Relaxed surfaces of ZrTi5O12 (Cm)

Miller indices refer to the conventional cell with roughly a = 10.4 Å, b = 3.8 Å, c = 11.4 Å, beta = 111.4°. A slab's termination, or an adsorbate's site, needn't be the most stable one. Unless it was free, the lattice is the bulk crystal's, which may come from another functional.

A (110) slab (72 O, 30 Ti and 6 Zr atoms), relaxed in r2SCAN with the first 36 atoms held:
108
Lattice="-11.1702 0 0 -3.8484 -10.7617 0 0 0 24.5671" pbc="T T F"
O -11.029 -10.149 9.821
O -5.444 -10.149 9.821
O -9.77 -6.652 9.824
O -4.185 -6.652 9.824
O -8.296 -3.069 9.895
O -2.711 -3.069 9.895
Ti -13.618 -7.262 10.542
Ti -8.033 -7.262 10.542
Ti -11.047 -0.049 10.54
Ti -5.462 -0.049 10.54
Ti -12.189 -3.758 10.607
Ti -6.604 -3.758 10.607
O -13.859 -9.14 10.701
O -8.274 -9.14 10.701
O -12.553 -5.636 10.72
O -6.968 -5.636 10.72
O -11.284 -1.961 10.704
O -5.699 -1.961 10.704
O -11.829 -7.889 11.283
O -6.243 -7.889 11.283
O -10.502 -4.381 11.309
O -4.917 -4.381 11.309
O -9.252 -0.594 11.271
O -3.667 -0.594 11.271
Ti -12.058 -9.774 11.446
Ti -6.473 -9.774 11.446
Ti -10.79 -6.293 11.455
Ti -5.205 -6.293 11.455
Zr -9.428 -2.618 11.472
Zr -3.843 -2.618 11.472
O -10.326 -10.433 12.169
O -4.741 -10.433 12.169
O -9.044 -6.876 12.173
O -3.459 -6.876 12.173
O -7.543 -3.367 12.263
O -1.958 -3.367 12.263
O -12.446 -3.6 6.238
O -6.861 -3.601 6.238
O -9.593 -10.659 6.334
O -4.009 -10.66 6.333
O -8.331 -7.173 6.331
O -2.746 -7.173 6.331
O -11.193 -6.127 6.94
O -5.608 -6.127 6.94
O -12.495 -9.631 6.956
O -6.91 -9.631 6.956
O -9.933 -2.453 6.953
O -4.348 -2.453 6.953
Ti -12.376 -7.684 7.134
Ti -6.791 -7.684 7.133
Ti -10.996 -4.155 7.105
Ti -5.411 -4.154 7.105
Ti -9.815 -0.477 7.126
Ti -4.23 -0.477 7.126
O -10.493 -8.365 7.726
O -4.907 -8.365 7.726
O -9.178 -4.858 7.665
O -3.593 -4.858 7.666
O -7.915 -1.086 7.704
O -2.33 -1.086 7.704
Ti -10.737 -10.251 7.773
Ti -5.152 -10.252 7.773
Ti -9.462 -6.754 7.761
Ti -3.877 -6.755 7.762
Zr -8.087 -3.121 7.776
Zr -2.502 -3.121 7.776
O -13.238 -7.351 8.664
O -7.653 -7.352 8.664
O -11.796 -3.851 8.677
O -6.211 -3.851 8.677
O -10.673 -0.175 8.662
O -5.088 -0.176 8.662
O -12.39 -9.694 13.342
O -6.806 -9.695 13.342
O -11.123 -6.144 13.343
O -5.538 -6.144 13.343
O -9.661 -2.532 13.498
O -4.076 -2.535 13.499
Ti -4.996 -10.352 14.219
Ti -10.577 -10.343 14.219
O -9.539 -8.703 14.23
O -3.954 -8.701 14.23
Ti -9.301 -6.784 14.207
Ti -3.72 -6.794 14.207
O -8.255 -5.164 14.291
O -2.669 -5.163 14.291
Ti -2.332 -3.256 14.303
Ti -7.913 -3.245 14.304
O -6.922 -1.516 14.319
O -1.337 -1.512 14.319
Ti -13.244 -9.35 14.872
Ti -7.66 -9.35 14.872
Ti -11.974 -5.857 14.881
Ti -6.39 -5.857 14.881
O -13.147 -7.418 15.073
O -7.563 -7.419 15.073
Zr -10.617 -2.197 15.139
Zr -5.031 -2.198 15.139
O -11.819 -3.911 15.153
O -6.235 -3.912 15.154
O -10.562 -0.113 15.185
O -4.978 -0.114 15.185
O -11.697 -9.923 15.655
O -6.113 -9.924 15.655
O -10.432 -6.415 15.659
O -4.849 -6.418 15.659
O -8.879 -2.864 15.829
O -3.294 -2.866 15.83

A (110) slab (72 O, 30 Ti and 6 Zr atoms), relaxed in r2SCAN with the first 36 atoms held:
108
Lattice="-11.1702 0 0 -3.8484 -10.7617 0 0 0 24.5671" pbc="T T F"
O -8.879 -2.864 6.238
O -3.294 -2.866 6.238
O -11.697 -9.923 6.413
O -6.113 -9.924 6.412
O -10.432 -6.415 6.408
O -4.849 -6.418 6.409
O -11.819 -3.911 6.914
O -6.235 -3.912 6.913
Zr -10.617 -2.197 6.928
Zr -5.031 -2.198 6.928
O -10.562 -0.113 6.883
O -4.978 -0.114 6.883
O -13.147 -7.418 6.995
O -7.563 -7.419 6.995
Ti -13.244 -9.35 7.196
Ti -7.66 -9.35 7.196
Ti -11.974 -5.857 7.186
Ti -6.39 -5.857 7.186
O -6.922 -1.516 7.748
O -1.337 -1.512 7.749
Ti -4.996 -10.352 7.848
Ti -10.577 -10.343 7.849
O -9.539 -8.703 7.837
O -3.954 -8.701 7.838
O -8.255 -5.164 7.776
O -2.669 -5.163 7.776
Ti -2.332 -3.256 7.764
Ti -7.913 -3.245 7.763
Ti -9.301 -6.784 7.861
Ti -3.72 -6.794 7.861
O -9.661 -2.532 8.569
O -4.076 -2.535 8.569
O -12.39 -9.694 8.725
O -6.806 -9.695 8.725
O -11.123 -6.144 8.724
O -5.538 -6.144 8.724
O -10.317 -10.456 9.843
O -4.732 -10.454 9.843
O -7.553 -3.363 9.778
O -1.968 -3.363 9.778
O -9.03 -6.863 9.854
O -3.444 -6.862 9.855
Zr -9.378 -2.655 10.623
Zr -3.793 -2.655 10.623
Ti -11.998 -9.8 10.715
Ti -6.412 -9.799 10.715
Ti -10.72 -6.295 10.725
Ti -5.135 -6.295 10.725
O -11.764 -7.905 10.782
O -6.179 -7.905 10.782
O -10.467 -4.384 10.753
O -4.882 -4.384 10.753
O -9.197 -0.633 10.791
O -3.612 -0.633 10.79
O -13.824 -9.155 11.284
O -8.239 -9.155 11.284
O -12.515 -5.633 11.312
O -6.93 -5.633 11.312
O -11.27 -1.985 11.291
O -5.685 -1.985 11.291
Ti -13.59 -7.25 11.379
Ti -8.005 -7.251 11.379
Ti -12.215 -3.721 11.35
Ti -6.63 -3.721 11.35
Ti -11.029 -0.052 11.369
Ti -5.444 -0.052 11.369
O -10.936 -10.191 12.229
O -5.351 -10.191 12.229
O -9.666 -6.646 12.243
O -4.081 -6.646 12.243
O -8.234 -3.116 12.241
O -2.649 -3.116 12.241
O -13.14 -7.405 13.321
O -7.555 -7.405 13.321
O -11.675 -3.884 13.336
O -6.09 -3.884 13.336
O -10.566 -0.218 13.316
O -4.98 -0.218 13.316
Ti -10.552 -10.318 14.308
Ti -4.967 -10.318 14.308
O -10.322 -8.43 14.302
O -4.737 -8.43 14.302
Ti -9.282 -6.821 14.329
Ti -3.697 -6.821 14.329
Zr -7.913 -3.185 14.337
Zr -2.328 -3.186 14.337
O -9.002 -4.925 14.436
O -3.416 -4.925 14.437
O -7.74 -1.148 14.356
O -2.155 -1.148 14.356
Ti -12.213 -7.75 14.808
Ti -6.628 -7.75 14.808
Ti -9.65 -0.539 14.813
Ti -4.065 -0.539 14.813
Ti -10.833 -4.219 14.869
Ti -5.248 -4.219 14.869
O -12.343 -9.687 15.013
O -6.758 -9.687 15.013
O -11.051 -6.192 15.034
O -5.466 -6.193 15.034
O -9.789 -2.497 15.029
O -4.204 -2.497 15.029
O -14.984 -10.72 15.69
O -9.399 -10.719 15.69
O -13.726 -7.257 15.701
O -8.141 -7.257 15.7
O -12.238 -3.68 15.823
O -6.653 -3.68 15.823

A (110) slab with H2O added as an adsorbate (2 H, 73 O, 30 Ti and 6 Zr atoms), relaxed in r2SCAN with the first 36 atoms held:
111
Lattice="-11.1702 0 0 -3.8484 -10.7617 0 0 0 24.5671" pbc="T T F"
O -8.879 -2.864 6.238
O -3.294 -2.866 6.238
O -11.697 -9.923 6.413
O -6.113 -9.924 6.412
O -10.432 -6.415 6.408
O -4.849 -6.418 6.409
O -11.819 -3.911 6.914
O -6.235 -3.912 6.913
Zr -10.617 -2.197 6.928
Zr -5.031 -2.198 6.928
O -10.562 -0.113 6.883
O -4.978 -0.114 6.883
O -13.147 -7.418 6.995
O -7.563 -7.419 6.995
Ti -13.244 -9.35 7.196
Ti -7.66 -9.35 7.196
Ti -11.974 -5.857 7.186
Ti -6.39 -5.857 7.186
O -6.922 -1.516 7.748
O -1.337 -1.512 7.749
Ti -4.996 -10.352 7.848
Ti -10.577 -10.343 7.849
O -9.539 -8.703 7.837
O -3.954 -8.701 7.838
O -8.255 -5.164 7.776
O -2.669 -5.163 7.776
Ti -2.332 -3.256 7.764
Ti -7.913 -3.245 7.763
Ti -9.301 -6.784 7.861
Ti -3.72 -6.794 7.861
O -9.661 -2.532 8.569
O -4.076 -2.535 8.569
O -12.39 -9.694 8.725
O -6.806 -9.695 8.725
O -11.123 -6.144 8.724
O -5.538 -6.144 8.724
O -10.317 -10.454 9.833
O -4.73 -10.449 9.845
O -9.032 -6.865 9.847
O -7.558 -3.363 9.774
O -1.971 -3.369 9.782
O -3.437 -6.867 9.879
Zr -9.384 -2.653 10.62
Zr -3.796 -2.659 10.623
Ti -12.011 -9.791 10.705
Ti -6.416 -9.794 10.716
Ti -10.729 -6.293 10.717
Ti -5.108 -6.301 10.721
O -10.479 -4.38 10.747
O -11.764 -7.905 10.798
O -6.176 -7.902 10.778
O -4.881 -4.39 10.755
O -9.21 -0.629 10.782
O -3.613 -0.635 10.783
O -13.819 -9.154 11.315
O -8.238 -9.155 11.281
O -12.513 -5.636 11.341
O -6.933 -5.631 11.301
Ti -6.636 -3.733 11.345
O -11.278 -1.984 11.292
O -5.688 -1.988 11.279
Ti -5.438 -0.06 11.347
Ti -7.996 -7.244 11.363
Ti -12.221 -3.718 11.358
Ti -11.035 -0.053 11.371
Ti -13.585 -7.25 11.455
O -10.942 -10.209 12.209
O -5.362 -10.185 12.231
O -9.659 -6.625 12.227
O -8.238 -3.117 12.232
O -2.662 -3.117 12.247
O -4.087 -6.642 12.265
O -7.561 -7.395 13.308
O -11.691 -3.859 13.339
O -6.099 -3.884 13.335
O -10.594 -0.23 13.317
O -4.993 -0.227 13.304
O -13.153 -7.399 13.398
Ti -10.593 -10.297 14.235
O -10.364 -8.411 14.211
Ti -4.992 -10.307 14.311
O -4.764 -8.421 14.318
Ti -9.323 -6.809 14.273
Zr -7.924 -3.18 14.326
Zr -2.353 -3.172 14.344
O -7.76 -1.145 14.324
Ti -3.696 -6.824 14.352
O -9.022 -4.912 14.405
O -2.193 -1.131 14.361
O -3.435 -4.918 14.464
Ti -6.662 -7.734 14.808
Ti -9.67 -0.54 14.809
Ti -4.103 -0.521 14.817
Ti -10.845 -4.195 14.867
Ti -5.27 -4.224 14.874
O -12.366 -9.701 14.99
O -6.787 -9.673 15.02
Ti -12.218 -7.753 14.963
O -11.055 -6.164 15.039
O -5.501 -6.184 15.044
O -9.795 -2.493 15.047
O -4.232 -2.478 15.043
O -3.834 -10.714 15.69
O -9.449 -10.644 15.671
O -8.209 -7.266 15.68
O -2.606 -7.247 15.761
O -12.254 -3.661 15.825
O -6.677 -3.673 15.824
H -10.673 -8.993 16.881
O -11.188 -8.174 16.94
H -10.535 -7.488 17.129

A (110) slab with H2O added as an adsorbate (2 H, 73 O, 30 Ti and 6 Zr atoms), relaxed in r2SCAN with the first 36 atoms held:
111
Lattice="-11.1702 0 0 -3.8484 -10.7617 0 0 0 24.5671" pbc="T T F"
O -8.879 -2.864 6.238
O -3.294 -2.866 6.238
O -11.697 -9.923 6.413
O -6.113 -9.924 6.412
O -10.432 -6.415 6.408
O -4.849 -6.418 6.409
O -11.819 -3.911 6.914
O -6.235 -3.912 6.913
Zr -10.617 -2.197 6.928
Zr -5.031 -2.198 6.928
O -10.562 -0.113 6.883
O -4.978 -0.114 6.883
O -13.147 -7.418 6.995
O -7.563 -7.419 6.995
Ti -13.244 -9.35 7.196
Ti -7.66 -9.35 7.196
Ti -11.974 -5.857 7.186
Ti -6.39 -5.857 7.186
O -6.922 -1.516 7.748
O -1.337 -1.512 7.749
Ti -4.996 -10.352 7.848
Ti -10.577 -10.343 7.849
O -9.539 -8.703 7.837
O -3.954 -8.701 7.838
O -8.255 -5.164 7.776
O -2.669 -5.163 7.776
Ti -2.332 -3.256 7.764
Ti -7.913 -3.245 7.763
Ti -9.301 -6.784 7.861
Ti -3.72 -6.794 7.861
O -9.661 -2.532 8.569
O -4.076 -2.535 8.569
O -12.39 -9.694 8.725
O -6.806 -9.695 8.725
O -11.123 -6.144 8.724
O -5.538 -6.144 8.724
O -4.735 -10.458 9.832
O -3.444 -6.858 9.846
O -1.974 -3.364 9.772
O -7.544 -3.35 9.777
O -10.311 -10.457 9.876
O -9.03 -6.867 9.858
Zr -9.381 -2.65 10.621
Zr -3.804 -2.642 10.621
Ti -11.937 -9.824 10.694
Ti -6.424 -9.797 10.711
Ti -10.731 -6.299 10.726
Ti -5.138 -6.29 10.72
O -4.889 -4.377 10.747
O -11.768 -7.911 10.777
O -6.185 -7.901 10.776
O -10.466 -4.387 10.752
O -9.189 -0.629 10.798
O -3.615 -0.629 10.818
O -13.846 -9.152 11.278
O -8.232 -9.152 11.316
O -12.51 -5.636 11.314
O -6.932 -5.633 11.31
Ti -12.213 -3.718 11.333
O -11.269 -1.987 11.273
Ti -11.018 -0.032 11.341
Ti -13.591 -7.271 11.359
Ti -8.006 -7.246 11.377
Ti -6.633 -3.717 11.351
O -5.676 -1.987 11.361
Ti -5.41 -0.053 11.529
O -5.353 -10.188 12.215
O -4.081 -6.641 12.231
O -8.245 -3.127 12.236
O -2.651 -3.106 12.228
O -10.954 -10.173 12.252
O -9.674 -6.659 12.251
O -13.151 -7.414 13.317
O -7.555 -7.393 13.332
O -11.693 -3.855 13.332
O -6.125 -3.932 13.338
O -10.603 -0.235 13.31
O -5.002 -0.148 13.423
O -4.786 -8.418 14.243
Ti -10.559 -10.337 14.3
Ti -4.949 -10.328 14.259
Ti -9.317 -6.812 14.321
Ti -3.68 -6.825 14.297
Zr -7.942 -3.186 14.328
Zr -2.346 -3.156 14.307
O -7.802 -1.15 14.292
O -10.334 -8.428 14.359
O -9.04 -4.914 14.415
O -3.43 -4.922 14.393
O -2.265 -1.075 14.356
Ti -12.224 -7.766 14.806
Ti -6.625 -7.629 14.829
Ti -9.658 -0.537 14.805
Ti -10.864 -4.206 14.868
Ti -5.281 -4.246 14.867
O -12.397 -9.686 15.004
O -11.081 -6.18 15.023
O -4.262 -2.565 15.033
O -5.451 -6.18 15.094
O -9.809 -2.496 15.053
Ti -4.143 -0.7 15.157
O -6.712 -9.563 15.279
O -3.847 -10.707 15.666
O -13.747 -7.259 15.688
O -8.152 -7.183 15.709
O -12.281 -3.657 15.803
O -6.681 -3.677 15.818
O -5.757 -0.058 15.765
H -6.728 -9.905 16.215
O -3.413 -0.564 16.901
H -4.042 -0.462 17.621

A (110) slab with H2O added as an adsorbate (2 H, 73 O, 30 Ti and 6 Zr atoms), relaxed in r2SCAN with the first 36 atoms held:
111
Lattice="-11.1702 0 0 -3.8484 -10.7617 0 0 0 24.5671" pbc="T T F"
O -8.879 -2.864 6.238
O -3.294 -2.866 6.238
O -11.697 -9.923 6.413
O -6.113 -9.924 6.412
O -10.432 -6.415 6.408
O -4.849 -6.418 6.409
O -11.819 -3.911 6.914
O -6.235 -3.912 6.913
Zr -10.617 -2.197 6.928
Zr -5.031 -2.198 6.928
O -10.562 -0.113 6.883
O -4.978 -0.114 6.883
O -13.147 -7.418 6.995
O -7.563 -7.419 6.995
Ti -13.244 -9.35 7.196
Ti -7.66 -9.35 7.196
Ti -11.974 -5.857 7.186
Ti -6.39 -5.857 7.186
O -6.922 -1.516 7.748
O -1.337 -1.512 7.749
Ti -4.996 -10.352 7.848
Ti -10.577 -10.343 7.849
O -9.539 -8.703 7.837
O -3.954 -8.701 7.838
O -8.255 -5.164 7.776
O -2.669 -5.163 7.776
Ti -2.332 -3.256 7.764
Ti -7.913 -3.245 7.763
Ti -9.301 -6.784 7.861
Ti -3.72 -6.794 7.861
O -9.661 -2.532 8.569
O -4.076 -2.535 8.569
O -12.39 -9.694 8.725
O -6.806 -9.695 8.725
O -11.123 -6.144 8.724
O -5.538 -6.144 8.724
O -4.734 -10.458 9.834
O -7.551 -3.357 9.783
O -1.968 -3.358 9.769
O -10.308 -10.455 9.866
O -9.03 -6.868 9.858
O -3.448 -6.859 9.852
Zr -9.379 -2.653 10.623
Zr -3.802 -2.648 10.617
Ti -11.972 -9.806 10.711
Ti -6.423 -9.794 10.707
Ti -10.724 -6.298 10.727
Ti -5.139 -6.29 10.722
O -10.467 -4.385 10.748
O -11.763 -7.909 10.784
O -6.192 -7.898 10.775
O -4.892 -4.379 10.75
O -9.192 -0.631 10.787
O -3.61 -0.631 10.813
O -13.828 -9.152 11.272
O -8.237 -9.157 11.315
O -12.515 -5.637 11.305
O -6.935 -5.629 11.321
Ti -12.214 -3.723 11.333
O -11.271 -1.985 11.289
O -5.682 -1.983 11.321
Ti -11.017 -0.044 11.348
Ti -13.594 -7.257 11.373
Ti -8.009 -7.247 11.385
Ti -6.636 -3.72 11.359
Ti -5.437 -0.055 11.438
O -10.944 -10.189 12.249
O -5.341 -10.167 12.21
O -9.677 -6.645 12.25
O -4.088 -6.645 12.236
O -8.244 -3.113 12.247
O -2.659 -3.139 12.219
O -13.155 -7.407 13.32
O -7.569 -7.386 13.33
O -11.689 -3.886 13.331
O -6.109 -3.882 13.346
O -10.568 -0.203 13.304
O -4.996 -0.214 13.391
Ti -5.01 -10.311 14.243
Ti -10.557 -10.324 14.324
O -10.346 -8.425 14.325
O -4.758 -8.418 14.283
Ti -9.306 -6.812 14.338
Ti -3.712 -6.815 14.319
Zr -7.935 -3.177 14.343
Zr -2.359 -3.169 14.297
O -2.201 -1.131 14.252
O -9.034 -4.912 14.447
O -3.439 -4.919 14.41
O -7.771 -1.139 14.372
Ti -12.235 -7.751 14.811
Ti -6.641 -7.733 14.812
Ti -9.685 -0.523 14.815
Ti -10.865 -4.205 14.871
Ti -5.267 -4.217 14.877
O -12.386 -9.679 15.026
O -6.763 -9.669 15.014
O -11.079 -6.179 15.044
O -9.815 -2.488 15.036
Ti -4.071 -0.531 14.962
O -5.476 -6.187 15.055
O -4.214 -2.514 15.069
O -3.897 -10.753 15.673
O -9.457 -10.71 15.744
O -13.749 -7.243 15.7
O -8.159 -7.246 15.706
O -6.675 -3.674 15.831
O -12.279 -3.626 15.813
O -3.105 -0.798 16.986
H -2.185 -0.5 17.003
H -3.096 -1.706 17.308

A (110) slab with H2O added as an adsorbate (2 H, 73 O, 30 Ti and 6 Zr atoms), relaxed in r2SCAN with the first 36 atoms held:
111
Lattice="-11.1702 0 0 -3.8484 -10.7617 0 0 0 24.5671" pbc="T T F"
O -12.446 -3.6 6.238
O -6.861 -3.601 6.238
O -9.593 -10.659 6.333
O -4.009 -10.66 6.333
O -8.331 -7.173 6.331
O -2.746 -7.173 6.331
O -11.193 -6.127 6.94
O -5.608 -6.127 6.94
O -12.495 -9.631 6.956
O -6.91 -9.631 6.956
O -9.933 -2.453 6.953
O -4.348 -2.453 6.953
Ti -12.376 -7.684 7.133
Ti -6.791 -7.684 7.133
Ti -10.996 -4.155 7.105
Ti -5.411 -4.154 7.105
Ti -9.815 -0.477 7.125
Ti -4.23 -0.477 7.125
O -10.493 -8.365 7.725
O -4.907 -8.365 7.725
O -9.178 -4.858 7.665
O -3.593 -4.858 7.665
O -7.915 -1.086 7.704
O -2.33 -1.086 7.704
Ti -10.737 -10.251 7.772
Ti -5.152 -10.252 7.772
Ti -9.462 -6.754 7.761
Ti -3.877 -6.755 7.761
Zr -8.087 -3.121 7.775
Zr -2.502 -3.121 7.775
O -13.238 -7.351 8.664
O -7.653 -7.352 8.663
O -11.796 -3.851 8.676
O -6.211 -3.851 8.676
O -10.673 -0.175 8.661
O -5.088 -0.176 8.661
O -11.023 -10.156 9.794
O -5.439 -10.161 9.78
O -9.755 -6.622 9.784
O -4.168 -6.629 9.777
O -2.725 -3.07 9.833
O -8.337 -3.067 9.86
Ti -13.65 -7.229 10.623
Ti -8.064 -7.221 10.627
Ti -11.08 -0.04 10.623
Ti -5.507 -0.031 10.638
O -13.888 -9.13 10.709
O -8.311 -9.126 10.712
O -12.583 -5.605 10.706
O -7.016 -5.601 10.719
Ti -12.273 -3.696 10.676
Ti -6.735 -3.684 10.706
O -11.339 -1.958 10.748
O -5.763 -1.95 10.73
O -11.841 -7.876 11.242
O -6.257 -7.871 11.226
O -9.279 -0.604 11.249
O -3.693 -0.602 11.239
Ti -12.06 -9.774 11.296
Ti -6.48 -9.767 11.273
Ti -10.782 -6.27 11.291
Ti -5.199 -6.256 11.279
O -10.54 -4.354 11.296
O -4.959 -4.357 11.251
Zr -3.881 -2.628 11.408
Zr -9.454 -2.624 11.509
O -10.392 -10.431 12.185
O -4.803 -10.403 12.156
O -9.105 -6.836 12.176
O -3.522 -6.828 12.161
O -7.617 -3.331 12.301
O -2.052 -3.349 12.269
O -12.47 -9.663 13.267
O -6.882 -9.65 13.251
O -11.205 -6.118 13.268
O -5.619 -6.088 13.261
O -4.193 -2.557 13.447
O -9.757 -2.499 13.547
Ti -10.719 -10.292 14.241
Ti -5.12 -10.314 14.17
O -9.665 -8.657 14.22
O -4.089 -8.646 14.18
Ti -9.442 -6.737 14.215
Ti -3.873 -6.739 14.197
O -1.443 -1.477 14.204
O -8.395 -5.101 14.316
O -2.811 -5.099 14.277
Ti -2.433 -3.21 14.267
Ti -8.101 -3.175 14.425
O -7.075 -1.472 14.372
Ti -13.373 -9.293 14.75
Ti -7.769 -9.311 14.749
Ti -12.101 -5.821 14.766
Ti -6.516 -5.8 14.765
O -13.267 -7.373 14.977
O -7.66 -7.384 14.972
O -11.947 -3.87 15.078
O -6.348 -3.865 15.145
Zr -5.154 -2.162 15.069
O -10.692 -0.051 15.116
O -5.084 -0.082 15.097
Zr -10.802 -2.121 15.233
O -11.849 -9.851 15.621
O -6.248 -9.935 15.603
O -10.586 -6.369 15.623
O -4.998 -6.373 15.614
O -3.36 -2.709 15.822
O -9.045 -2.806 15.918
H -1.951 -2.129 16.773
O -1.087 -1.709 17.017
H -1.306 -0.766 17.059

A (110) slab with H2O added as an adsorbate (2 H, 73 O, 30 Ti and 6 Zr atoms), relaxed in r2SCAN with the first 36 atoms held:
111
Lattice="-11.1702 0 0 -3.8484 -10.7617 0 0 0 24.5671" pbc="T T F"
O -12.446 -3.6 6.238
O -6.861 -3.601 6.238
O -9.593 -10.659 6.333
O -4.009 -10.66 6.333
O -8.331 -7.173 6.331
O -2.746 -7.173 6.331
O -11.193 -6.127 6.94
O -5.608 -6.127 6.94
O -12.495 -9.631 6.956
O -6.91 -9.631 6.956
O -9.933 -2.453 6.953
O -4.348 -2.453 6.953
Ti -12.376 -7.684 7.133
Ti -6.791 -7.684 7.133
Ti -10.996 -4.155 7.105
Ti -5.411 -4.154 7.105
Ti -9.815 -0.477 7.125
Ti -4.23 -0.477 7.125
O -10.493 -8.365 7.725
O -4.907 -8.365 7.725
O -9.178 -4.858 7.665
O -3.593 -4.858 7.665
O -7.915 -1.086 7.704
O -2.33 -1.086 7.704
Ti -10.737 -10.251 7.772
Ti -5.152 -10.252 7.772
Ti -9.462 -6.754 7.761
Ti -3.877 -6.755 7.761
Zr -8.087 -3.121 7.775
Zr -2.502 -3.121 7.775
O -13.238 -7.351 8.664
O -7.653 -7.352 8.663
O -11.796 -3.851 8.676
O -6.211 -3.851 8.676
O -10.673 -0.175 8.661
O -5.088 -0.176 8.661
O -11.016 -10.157 9.787
O -5.436 -10.164 9.785
O -9.753 -6.626 9.774
O -4.164 -6.617 9.777
O -8.312 -3.071 9.836
O -2.747 -3.065 9.875
Ti -13.649 -7.226 10.626
Ti -8.058 -7.227 10.621
Ti -12.281 -3.697 10.626
Ti -11.088 -0.031 10.634
Ti -5.497 -0.031 10.633
O -13.895 -9.127 10.707
O -8.304 -9.133 10.712
O -12.592 -5.593 10.708
O -6.997 -5.603 10.711
Ti -6.7 -3.69 10.699
O -11.347 -1.967 10.724
O -5.741 -1.958 10.755
O -11.842 -7.872 11.232
O -6.249 -7.877 11.208
O -9.276 -0.607 11.214
Ti -12.064 -9.774 11.287
Ti -6.47 -9.774 11.29
Ti -10.774 -6.268 11.287
Ti -5.197 -6.266 11.284
O -10.536 -4.359 11.255
O -4.951 -4.352 11.305
O -3.69 -0.604 11.266
Zr -9.453 -2.629 11.431
Zr -3.89 -2.615 11.533
O -10.393 -10.428 12.168
O -4.795 -10.437 12.17
O -9.103 -6.835 12.155
O -3.51 -6.837 12.161
O -7.626 -3.332 12.271
O -2.006 -3.344 12.312
O -12.48 -9.679 13.246
O -6.848 -9.624 13.25
O -5.614 -6.152 13.252
O -11.197 -6.096 13.265
O -9.755 -2.497 13.46
O -4.095 -2.531 13.596
Ti -10.691 -10.304 14.206
Ti -5.127 -10.296 14.232
O -4.079 -8.658 14.199
O -9.671 -8.635 14.174
Ti -3.856 -6.752 14.202
Ti -9.445 -6.735 14.208
Ti -2.418 -3.224 14.172
O -8.389 -5.116 14.252
O -2.783 -5.116 14.267
O -1.467 -1.477 14.315
Ti -8.034 -3.214 14.354
O -7.055 -1.48 14.35
Ti -7.78 -9.29 14.728
Ti -6.51 -5.817 14.746
Ti -13.35 -9.313 14.75
Ti -12.091 -5.82 14.771
O -13.249 -7.384 14.976
O -7.676 -7.372 14.99
O -6.344 -3.9 15.031
O -5.072 -0.048 15.005
O -11.94 -3.869 15.127
Zr -10.74 -2.151 15.08
O -10.671 -0.074 15.128
Zr -5.281 -2.097 15.378
O -11.819 -9.855 15.597
O -6.262 -9.878 15.607
O -10.573 -6.369 15.625
O -4.98 -6.359 15.607
O -9.026 -2.847 15.834
O -3.367 -2.861 15.937
H -3.116 -3.177 16.806
O -5.761 -1.951 17.233
H -6.124 -1.982 18.114

A (110) slab with NH3 added as an adsorbate (3 H, 1 N, 72 O, 30 Ti and 6 Zr atoms), relaxed in r2SCAN with the first 36 atoms held:
112
Lattice="-11.1702 0 0 -3.8484 -10.7617 0 0 0 24.5671" pbc="T T F"
O -8.879 -2.864 6.238
O -3.294 -2.866 6.238
O -11.697 -9.923 6.413
O -6.113 -9.924 6.412
O -10.432 -6.415 6.408
O -4.849 -6.418 6.409
O -11.819 -3.911 6.914
O -6.235 -3.912 6.913
Zr -10.617 -2.197 6.928
Zr -5.031 -2.198 6.928
O -10.562 -0.113 6.883
O -4.978 -0.114 6.883
O -13.147 -7.418 6.995
O -7.563 -7.419 6.995
Ti -13.244 -9.35 7.196
Ti -7.66 -9.35 7.196
Ti -11.974 -5.857 7.186
Ti -6.39 -5.857 7.186
O -6.922 -1.516 7.748
O -1.337 -1.512 7.749
Ti -4.996 -10.352 7.848
Ti -10.577 -10.343 7.849
O -9.539 -8.703 7.837
O -3.954 -8.701 7.838
O -8.255 -5.164 7.776
O -2.669 -5.163 7.776
Ti -2.332 -3.256 7.764
Ti -7.913 -3.245 7.763
Ti -9.301 -6.784 7.861
Ti -3.72 -6.794 7.861
O -9.661 -2.532 8.569
O -4.076 -2.535 8.569
O -12.39 -9.694 8.725
O -6.806 -9.695 8.725
O -11.123 -6.144 8.724
O -5.538 -6.144 8.724
O -4.735 -10.457 9.838
O -7.551 -3.357 9.779
O -1.968 -3.359 9.77
O -10.311 -10.456 9.864
O -9.031 -6.868 9.856
O -3.446 -6.86 9.851
Zr -9.378 -2.652 10.623
Zr -3.799 -2.649 10.619
Ti -11.97 -9.808 10.71
Ti -6.419 -9.798 10.712
Ti -10.724 -6.298 10.726
Ti -5.136 -6.292 10.722
O -10.465 -4.385 10.747
O -11.764 -7.908 10.782
O -6.186 -7.902 10.779
O -4.887 -4.381 10.751
O -9.193 -0.63 10.788
O -3.611 -0.632 10.811
O -13.831 -9.152 11.274
O -8.236 -9.156 11.309
O -12.513 -5.635 11.306
O -6.933 -5.631 11.307
Ti -12.211 -3.723 11.334
O -11.269 -1.985 11.287
O -5.682 -1.986 11.318
Ti -13.591 -7.259 11.371
Ti -8.007 -7.249 11.378
Ti -6.633 -3.722 11.353
Ti -5.436 -0.055 11.441
Ti -11.018 -0.042 11.354
O -10.949 -10.187 12.245
O -5.344 -10.18 12.22
O -9.674 -6.645 12.247
O -4.083 -6.644 12.238
O -8.239 -3.113 12.245
O -2.652 -3.13 12.224
O -13.145 -7.407 13.318
O -7.562 -7.377 13.32
O -11.681 -3.886 13.329
O -6.109 -3.901 13.336
O -10.565 -0.207 13.306
O -5.001 -0.21 13.377
Ti -10.539 -10.327 14.321
Ti -4.99 -10.311 14.266
O -10.331 -8.425 14.321
O -4.738 -8.422 14.285
Ti -9.294 -6.815 14.333
Ti -3.694 -6.821 14.32
Zr -7.923 -3.179 14.339
Zr -2.345 -3.18 14.302
O -2.185 -1.139 14.307
O -9.018 -4.916 14.45
O -3.424 -4.926 14.419
O -7.756 -1.144 14.373
Ti -12.218 -7.755 14.804
Ti -6.628 -7.733 14.796
Ti -9.665 -0.524 14.809
Ti -10.849 -4.206 14.867
Ti -5.258 -4.227 14.862
O -12.37 -9.68 15.022
O -6.756 -9.66 14.995
O -11.063 -6.183 15.041
O -9.801 -2.492 15.034
O -4.217 -2.521 15.027
Ti -4.046 -0.547 14.953
O -5.463 -6.192 15.052
O -9.445 -10.706 15.74
O -3.861 -10.741 15.679
O -8.143 -7.255 15.702
O -13.731 -7.25 15.7
O -6.656 -3.674 15.827
O -12.261 -3.639 15.815
N -3.256 -0.759 17.073
H -2.245 -0.841 17.127
H -3.663 -1.567 17.531
H -7.382 -10.697 17.595
